Relaxed structures from a DFT study of CH3Cl adsorbed on Mo(111)

They can include metastable forms and reference structures, such as a clean host or a free molecule. Learned potentials proposed many of the starting structures, and made any amorphous part.

A slab (CClH3Mo84), relaxed in rev-vdW-DF2 with the first 42 atoms held:
89
Lattice="11.7814 0 0 -5.8907 10.203 0 0 0 27.5" pbc="T T F"
Mo 9.257 0.486 6
Mo 1.683 1.943 6
Mo 5.891 3.401 6
Mo -1.683 4.859 6
Mo 2.525 6.316 6
Mo 6.732 7.774 6
Mo -0.841 9.231 6
Mo 6.732 0.972 6.909
Mo -0.841 2.429 6.909
Mo 3.366 3.887 6.909
Mo 7.574 5.344 6.909
Mo 0 6.802 6.909
Mo 4.208 8.26 6.909
Mo -3.366 9.717 6.909
Mo 0 0 7.818
Mo 4.208 1.458 7.818
Mo 8.415 2.915 7.818
Mo 0.842 4.373 7.818
Mo 5.049 5.83 7.818
Mo -2.525 7.288 7.818
Mo 1.683 8.745 7.818
Mo 9.257 0.486 8.727
Mo 1.683 1.943 8.727
Mo 5.891 3.401 8.727
Mo -1.683 4.859 8.727
Mo 2.525 6.316 8.727
Mo 6.732 7.774 8.727
Mo -0.841 9.231 8.727
Mo 6.732 0.972 9.636
Mo -0.841 2.429 9.636
Mo 3.366 3.887 9.636
Mo 7.574 5.344 9.636
Mo 0 6.802 9.636
Mo 4.208 8.26 9.636
Mo -3.366 9.717 9.636
Mo 0 0 10.545
Mo 4.208 1.458 10.545
Mo 8.415 2.915 10.545
Mo 0.842 4.373 10.545
Mo 5.049 5.83 10.545
Mo -2.525 7.288 10.545
Mo 1.683 8.745 10.545
Mo 9.26 0.49 11.462
Mo 1.683 1.944 11.466
Mo 5.891 3.401 11.467
Mo -1.683 4.86 11.467
Mo 2.527 6.312 11.463
Mo 6.733 7.774 11.467
Mo -0.846 9.233 11.462
Mo 6.732 0.964 12.4
Mo -0.843 2.426 12.403
Mo 3.365 3.881 12.403
Mo 7.572 5.339 12.404
Mo 0 6.8 12.4
Mo 4.203 8.256 12.398
Mo -3.368 9.713 12.402
Mo 1.678 8.744 13.241
Mo 4.206 1.456 13.29
Mo 8.408 2.912 13.288
Mo 0.835 4.374 13.288
Mo 5.044 5.831 13.288
Mo -2.526 7.286 13.288
Mo 5.885 10.199 13.288
Mo 9.246 0.477 14.285
Mo 1.676 1.941 14.302
Mo 5.883 3.396 14.306
Mo -1.691 4.856 14.305
Mo 2.513 6.322 14.293
Mo 6.726 7.772 14.305
Mo -0.841 9.227 14.286
Mo 6.732 0.952 15.029
Mo -0.853 2.419 15.021
Mo 3.356 3.891 15.024
Mo 7.568 5.341 15.023
Mo 0.008 6.813 15.029
Mo 4.182 8.258 15.026
Mo -3.364 9.713 15.022
Mo 4.199 1.454 15.74
Mo 8.404 2.91 15.739
Mo 0.827 4.369 15.736
Mo 5.043 5.831 15.735
Mo -2.531 7.281 15.738
Mo 5.882 10.195 15.736
Mo 1.675 8.745 15.789
Cl 1.613 8.999 18.38
H 1.589 6.625 18.62
H 3.264 7.299 18.648
C 2.24 7.409 19.021
H 2.196 7.472 20.112

A slab (CClH3Mo84), relaxed in rev-vdW-DF2 with the first 42 atoms held:
89
Lattice="11.7814 0 0 -5.8907 10.203 0 0 0 27.5" pbc="T T F"
Mo 9.257 0.486 6
Mo 1.683 1.943 6
Mo 5.891 3.401 6
Mo -1.683 4.859 6
Mo 2.525 6.316 6
Mo 6.732 7.774 6
Mo -0.841 9.231 6
Mo 6.732 0.972 6.909
Mo -0.841 2.429 6.909
Mo 3.366 3.887 6.909
Mo 7.574 5.344 6.909
Mo 0 6.802 6.909
Mo 4.208 8.26 6.909
Mo -3.366 9.717 6.909
Mo 0 0 7.818
Mo 4.208 1.458 7.818
Mo 8.415 2.915 7.818
Mo 0.842 4.373 7.818
Mo 5.049 5.83 7.818
Mo -2.525 7.288 7.818
Mo 1.683 8.745 7.818
Mo 9.257 0.486 8.727
Mo 1.683 1.943 8.727
Mo 5.891 3.401 8.727
Mo -1.683 4.859 8.727
Mo 2.525 6.316 8.727
Mo 6.732 7.774 8.727
Mo -0.841 9.231 8.727
Mo 6.732 0.972 9.636
Mo -0.841 2.429 9.636
Mo 3.366 3.887 9.636
Mo 7.574 5.344 9.636
Mo 0 6.802 9.636
Mo 4.208 8.26 9.636
Mo -3.366 9.717 9.636
Mo 0 0 10.545
Mo 4.208 1.458 10.545
Mo 8.415 2.915 10.545
Mo 0.842 4.373 10.545
Mo 5.049 5.83 10.545
Mo -2.525 7.288 10.545
Mo 1.683 8.745 10.545
Mo 9.257 0.487 11.467
Mo 1.686 1.94 11.463
Mo 5.891 3.401 11.467
Mo -1.688 4.86 11.462
Mo 2.528 6.321 11.462
Mo 6.732 7.774 11.466
Mo -0.841 9.232 11.467
Mo 6.731 0.966 12.404
Mo -0.842 2.428 12.4
Mo 3.361 3.883 12.399
Mo 7.571 5.34 12.402
Mo 0 6.795 12.399
Mo 4.206 8.256 12.402
Mo -3.368 9.711 12.403
Mo 0.837 4.372 13.241
Mo 11.775 0.002 13.288
Mo 4.203 1.458 13.288
Mo 8.414 2.914 13.288
Mo 5.043 5.827 13.288
Mo -2.526 7.287 13.29
Mo 1.675 8.742 13.288
Mo 9.249 0.483 14.304
Mo 1.672 1.95 14.293
Mo 5.884 3.399 14.305
Mo -1.682 4.855 14.286
Mo 2.514 6.307 14.286
Mo 6.726 7.771 14.302
Mo -0.849 9.226 14.307
Mo 6.727 0.968 15.023
Mo -0.834 2.44 15.028
Mo 3.34 3.886 15.027
Mo 7.576 5.34 15.022
Mo 0.001 6.781 15.029
Mo 4.196 8.25 15.021
Mo -3.376 9.721 15.024
Mo 4.201 1.457 15.735
Mo 8.409 2.908 15.737
Mo 5.04 5.822 15.736
Mo -2.535 7.285 15.739
Mo 1.673 8.739 15.739
Mo 5.876 10.198 15.735
Mo 0.832 4.382 15.789
Cl 0.667 4.488 18.39
H 2.131 2.61 18.519
H 0.393 2.135 18.638
C 1.163 2.835 18.979
H 1.221 2.896 20.07

A slab (CClH3Mo84), relaxed in rev-vdW-DF2 with the first 42 atoms held:
89
Lattice="11.7814 0 0 -5.8907 10.203 0 0 0 27.5" pbc="T T F"
Mo 9.257 0.486 6
Mo 1.683 1.943 6
Mo 5.891 3.401 6
Mo -1.683 4.859 6
Mo 2.525 6.316 6
Mo 6.732 7.774 6
Mo -0.841 9.231 6
Mo 6.732 0.972 6.909
Mo -0.841 2.429 6.909
Mo 3.366 3.887 6.909
Mo 7.574 5.344 6.909
Mo 0 6.802 6.909
Mo 4.208 8.26 6.909
Mo -3.366 9.717 6.909
Mo 0 0 7.818
Mo 4.208 1.458 7.818
Mo 8.415 2.915 7.818
Mo 0.842 4.373 7.818
Mo 5.049 5.83 7.818
Mo -2.525 7.288 7.818
Mo 1.683 8.745 7.818
Mo 9.257 0.486 8.727
Mo 1.683 1.943 8.727
Mo 5.891 3.401 8.727
Mo -1.683 4.859 8.727
Mo 2.525 6.316 8.727
Mo 6.732 7.774 8.727
Mo -0.841 9.231 8.727
Mo 6.732 0.972 9.636
Mo -0.841 2.429 9.636
Mo 3.366 3.887 9.636
Mo 7.574 5.344 9.636
Mo 0 6.802 9.636
Mo 4.208 8.26 9.636
Mo -3.366 9.717 9.636
Mo 0 0 10.545
Mo 4.208 1.458 10.545
Mo 8.415 2.915 10.545
Mo 0.842 4.373 10.545
Mo 5.049 5.83 10.545
Mo -2.525 7.288 10.545
Mo 1.683 8.745 10.545
Mo 9.257 0.486 11.467
Mo 1.679 1.945 11.463
Mo 5.894 3.405 11.462
Mo -1.683 4.859 11.466
Mo 2.525 6.316 11.467
Mo 6.733 7.775 11.467
Mo -0.839 9.228 11.463
Mo 6.728 0.968 12.399
Mo -0.844 2.425 12.402
Mo 3.366 3.879 12.398
Mo 7.572 5.341 12.402
Mo -0.001 6.796 12.403
Mo 4.206 8.254 12.404
Mo -3.366 9.716 12.401
Mo 4.203 1.457 13.242
Mo 8.409 2.911 13.288
Mo 0.84 4.372 13.29
Mo 5.041 5.827 13.288
Mo -2.531 7.289 13.287
Mo 1.678 8.746 13.288
Mo 5.889 10.202 13.288
Mo 9.25 0.484 14.305
Mo 1.684 1.94 14.286
Mo 5.881 3.392 14.287
Mo -1.689 4.856 14.302
Mo 2.517 6.31 14.307
Mo 6.724 7.771 14.304
Mo -0.852 9.238 14.292
Mo 6.706 0.971 15.027
Mo -0.84 2.425 15.022
Mo 3.367 3.866 15.03
Mo 7.562 5.335 15.02
Mo -0.01 6.806 15.024
Mo 4.203 8.255 15.023
Mo -3.36 9.727 15.027
Mo 8.407 2.907 15.736
Mo 0.831 4.37 15.74
Mo 5.039 5.824 15.739
Mo -2.54 7.283 15.734
Mo 1.677 8.744 15.735
Mo 5.885 10.195 15.737
Mo 4.199 1.471 15.79
Cl 3.975 1.476 18.394
H -0.626 9.673 18.449
H -2.397 9.357 18.608
C -1.556 9.976 18.94
H -1.465 10.008 20.031

A slab (CClH3Mo84), relaxed in rev-vdW-DF2 with the first 42 atoms held:
89
Lattice="11.7814 0 0 -5.8907 10.203 0 0 0 27.5" pbc="T T F"
Mo 9.257 0.486 6
Mo 1.683 1.943 6
Mo 5.891 3.401 6
Mo -1.683 4.859 6
Mo 2.525 6.316 6
Mo 6.732 7.774 6
Mo -0.841 9.231 6
Mo 6.732 0.972 6.909
Mo -0.841 2.429 6.909
Mo 3.366 3.887 6.909
Mo 7.574 5.344 6.909
Mo 0 6.802 6.909
Mo 4.208 8.26 6.909
Mo -3.366 9.717 6.909
Mo 0 0 7.818
Mo 4.208 1.458 7.818
Mo 8.415 2.915 7.818
Mo 0.842 4.373 7.818
Mo 5.049 5.83 7.818
Mo -2.525 7.288 7.818
Mo 1.683 8.745 7.818
Mo 9.257 0.486 8.727
Mo 1.683 1.943 8.727
Mo 5.891 3.401 8.727
Mo -1.683 4.859 8.727
Mo 2.525 6.316 8.727
Mo 6.732 7.774 8.727
Mo -0.841 9.231 8.727
Mo 6.732 0.972 9.636
Mo -0.841 2.429 9.636
Mo 3.366 3.887 9.636
Mo 7.574 5.344 9.636
Mo 0 6.802 9.636
Mo 4.208 8.26 9.636
Mo -3.366 9.717 9.636
Mo 0 0 10.545
Mo 4.208 1.458 10.545
Mo 8.415 2.915 10.545
Mo 0.842 4.373 10.545
Mo 5.049 5.83 10.545
Mo -2.525 7.288 10.545
Mo 1.683 8.745 10.545
Mo 9.257 0.486 11.467
Mo 1.678 1.945 11.463
Mo 5.894 3.405 11.462
Mo -1.683 4.859 11.466
Mo 2.525 6.317 11.467
Mo 6.733 7.775 11.467
Mo -0.839 9.227 11.463
Mo 6.728 0.968 12.399
Mo -0.844 2.425 12.402
Mo 3.366 3.88 12.398
Mo 7.572 5.341 12.402
Mo -0.001 6.796 12.403
Mo 4.206 8.254 12.404
Mo -3.366 9.716 12.4
Mo 4.203 1.457 13.242
Mo 8.409 2.911 13.288
Mo 0.84 4.372 13.29
Mo 5.041 5.827 13.288
Mo -2.531 7.29 13.288
Mo 1.678 8.746 13.288
Mo 5.889 10.202 13.288
Mo 9.25 0.484 14.305
Mo 1.684 1.94 14.286
Mo 5.881 3.392 14.286
Mo -1.689 4.856 14.302
Mo 2.517 6.311 14.307
Mo 6.724 7.771 14.304
Mo -0.852 9.238 14.293
Mo 6.705 0.971 15.027
Mo -0.84 2.425 15.022
Mo 3.367 3.866 15.029
Mo 7.562 5.335 15.021
Mo -0.01 6.806 15.024
Mo 4.202 8.255 15.023
Mo -3.36 9.727 15.027
Mo 8.406 2.908 15.737
Mo 0.831 4.37 15.74
Mo 5.039 5.824 15.739
Mo -2.54 7.282 15.734
Mo 1.676 8.745 15.735
Mo 5.885 10.196 15.737
Mo 4.198 1.469 15.789
Cl 3.969 1.527 18.389
H -0.619 9.734 18.479
H -2.387 9.409 18.64
C -1.552 10.04 18.963
H -1.462 10.091 20.052

A slab (CClH3Mo84), relaxed in rev-vdW-DF2 with the first 42 atoms held:
89
Lattice="11.7814 0 0 -5.8907 10.203 0 0 0 27.5" pbc="T T F"
Mo 9.257 0.486 6
Mo 1.683 1.943 6
Mo 5.891 3.401 6
Mo -1.683 4.859 6
Mo 2.525 6.316 6
Mo 6.732 7.774 6
Mo -0.841 9.231 6
Mo 6.732 0.972 6.909
Mo -0.841 2.429 6.909
Mo 3.366 3.887 6.909
Mo 7.574 5.344 6.909
Mo 0 6.802 6.909
Mo 4.208 8.26 6.909
Mo -3.366 9.717 6.909
Mo 0 0 7.818
Mo 4.208 1.458 7.818
Mo 8.415 2.915 7.818
Mo 0.842 4.373 7.818
Mo 5.049 5.83 7.818
Mo -2.525 7.288 7.818
Mo 1.683 8.745 7.818
Mo 9.257 0.486 8.727
Mo 1.683 1.943 8.727
Mo 5.891 3.401 8.727
Mo -1.683 4.859 8.727
Mo 2.525 6.316 8.727
Mo 6.732 7.774 8.727
Mo -0.841 9.231 8.727
Mo 6.732 0.972 9.636
Mo -0.841 2.429 9.636
Mo 3.366 3.887 9.636
Mo 7.574 5.344 9.636
Mo 0 6.802 9.636
Mo 4.208 8.26 9.636
Mo -3.366 9.717 9.636
Mo 0 0 10.545
Mo 4.208 1.458 10.545
Mo 8.415 2.915 10.545
Mo 0.842 4.373 10.545
Mo 5.049 5.83 10.545
Mo -2.525 7.288 10.545
Mo 1.683 8.745 10.545
Mo 9.26 0.49 11.462
Mo 1.683 1.944 11.466
Mo 5.891 3.401 11.467
Mo -1.683 4.86 11.467
Mo 2.527 6.312 11.463
Mo 6.732 7.774 11.467
Mo -0.846 9.233 11.463
Mo 6.732 0.964 12.398
Mo -0.843 2.426 12.402
Mo 3.365 3.881 12.403
Mo 7.572 5.339 12.404
Mo 0 6.801 12.4
Mo 4.203 8.256 12.399
Mo -3.368 9.713 12.402
Mo 1.678 8.745 13.242
Mo 4.206 1.456 13.29
Mo 8.408 2.912 13.288
Mo 0.835 4.374 13.288
Mo 5.044 5.831 13.288
Mo -2.527 7.287 13.288
Mo 5.885 10.199 13.288
Mo 9.247 0.476 14.287
Mo 1.677 1.94 14.302
Mo 5.883 3.396 14.307
Mo -1.691 4.856 14.304
Mo 2.514 6.322 14.293
Mo 6.726 7.772 14.305
Mo -0.841 9.228 14.286
Mo 6.733 0.951 15.029
Mo -0.853 2.419 15.021
Mo 3.356 3.891 15.024
Mo 7.568 5.34 15.023
Mo 0.006 6.812 15.027
Mo 4.181 8.259 15.027
Mo -3.364 9.713 15.022
Mo 4.197 1.455 15.74
Mo 8.405 2.909 15.739
Mo 0.826 4.367 15.734
Mo 5.042 5.83 15.736
Mo -2.531 7.28 15.737
Mo 5.882 10.195 15.737
Mo 1.674 8.757 15.789
Cl 1.43 8.813 18.388
H 2.756 6.832 18.49
H 0.99 6.486 18.634
C 1.814 7.126 18.965
H 1.893 7.178 20.055
